Relaxed structures: In0.625Ga0.375As/In0.125Al0.0625Ga0.8125As on In0.375Al0.625As(001)

Each layer is strained to the substrate's lattice, and an alloy is one quasirandom cell.

Bulk In0.125Al0.0625Ga0.8125As, strained in its (001) plane (1 Al, 16 As, 13 Ga and 2 In atoms), relaxed in r2SCAN+rVV10:
32
Lattice="8.235 0 0 0 8.235 0 0 0 11.1973" pbc="T T T"
Ga 4.134 4.134 0.724
Ga 8.218 4.139 0.717
Ga 4.137 8.216 0.731
In 8.224 8.215 0.722
As 2.057 4.117 2.101
As 6.176 4.133 2.125
As 2.154 0.001 2.182
As 6.089 8.226 2.205
Al 2.074 2.074 3.521
Ga 6.159 2.076 3.531
Ga 2.075 6.161 3.516
Ga 6.161 6.163 3.523
As 0 2.058 4.896
As 4.114 2.071 4.922
As 4.131 6.163 4.899
As 8.222 6.178 4.873
Ga 4.132 4.132 6.275
Ga 8.215 4.133 6.269
Ga 4.133 8.218 6.28
Ga 8.217 8.219 6.276
As 2.067 4.206 7.592
As 2.058 8.143 7.619
As 6.176 0 7.7
As 6.16 4.118 7.674
In 2.078 2.072 9.077
Ga 6.158 2.076 9.081
Ga 2.076 6.157 9.065
Ga 6.162 6.16 9.073
As 0.003 6.085 10.414
As 8.141 2.153 10.498
As 4.119 6.175 10.496
As 4.21 2.056 10.581

A superlattice of the two layers (2 Al, 48 As, 26 Ga and 20 In atoms), relaxed in r2SCAN:
96
Lattice="8.235 0 0 0 8.235 0 0 0 34.8841" pbc="T T T"
In 0.008 0.004 0.758
In 4.107 0.006 0.77
In 0.01 4.113 0.76
Ga 4.11 4.115 0.757
As 2.169 4.114 2.241
As 6.069 4.117 2.202
As 6.179 0.002 2.326
As 2.054 0.004 2.363
In 6.138 2.1 3.844
In 6.138 6.136 3.842
In 2.1 2.099 3.893
In 2.101 6.137 3.888
As 8.211 2.168 5.401
As 8.212 6.067 5.398
As 4.147 2.058 5.517
As 4.146 6.177 5.515
Ga 4.162 -0.001 6.881
In 8.187 -0.001 6.859
Ga 4.151 4.118 6.869
Ga 8.187 4.118 6.855
As 2.049 4.117 8.138
As 2.159 -0.001 8.243
As 6.168 4.117 8.315
As 6.072 -0.001 8.422
In 2.09 2.095 9.756
Ga 6.137 2.092 9.757
In 2.09 6.139 9.756
Ga 6.137 6.142 9.757
As 8.134 2.056 11.162
As 8.134 6.178 11.162
As 4.213 2.158 11.275
As 4.213 6.076 11.275
Ga 4.168 4.117 12.735
In 8.203 4.117 12.743
In 4.156 8.234 12.756
In 8.191 8.234 12.752
As 2.177 4.118 14.155
As 6.071 4.116 14.247
As 2.056 0 14.29
As 6.175 0 14.381
In 2.106 2.105 15.819
In 2.107 6.13 15.82
In 6.135 2.104 15.885
In 6.135 6.131 15.883
As 0.023 2.182 17.373
As 0.021 6.052 17.376
As 4.099 2.063 17.508
As 4.103 6.173 17.512
In 0.015 0.001 18.801
Ga 4.109 0.001 18.867
Ga 0.011 4.116 18.852
Ga 4.108 4.117 18.874
As 6.182 4.109 20.227
As 2.139 0.006 20.319
As 6.104 0.011 20.283
As 2.055 4.114 20.26
Ga 6.166 2.071 21.639
Ga 2.07 6.166 21.639
Ga 6.167 6.167 21.596
Al 2.071 2.071 21.652
As 4.122 2.068 23.023
As 8.233 2.057 23.005
As 4.143 6.167 22.987
As 8.212 6.179 22.97
Ga 4.139 4.135 24.361
Ga 8.213 4.136 24.36
Ga 4.14 8.217 24.368
Ga 8.214 8.218 24.366
As 2.069 4.208 25.671
As 2.059 8.143 25.694
As 6.178 0 25.781
As 6.164 4.119 25.76
In 2.078 2.07 27.148
Ga 2.075 6.162 27.135
Ga 6.166 6.164 27.144
Ga 6.164 2.073 27.152
As 0.004 6.095 28.482
As 4.122 6.178 28.548
As 4.214 2.053 28.637
As 8.142 2.142 28.572
Ga 4.137 4.137 29.955
Ga 8.216 4.142 29.959
Ga 4.142 8.212 29.976
In 8.223 8.21 30.008
As 2.063 4.117 31.312
As 6.172 4.143 31.353
As 2.179 8.233 31.436
As 6.066 8.216 31.476
Al 2.094 2.093 32.735
Ga 2.098 6.139 32.738
Ga 6.137 2.097 32.754
Ga 6.139 6.142 32.79
As 0.008 2.06 34.037
As 0.015 6.174 34.057
As 4.106 2.167 34.158
As 4.103 6.073 34.178
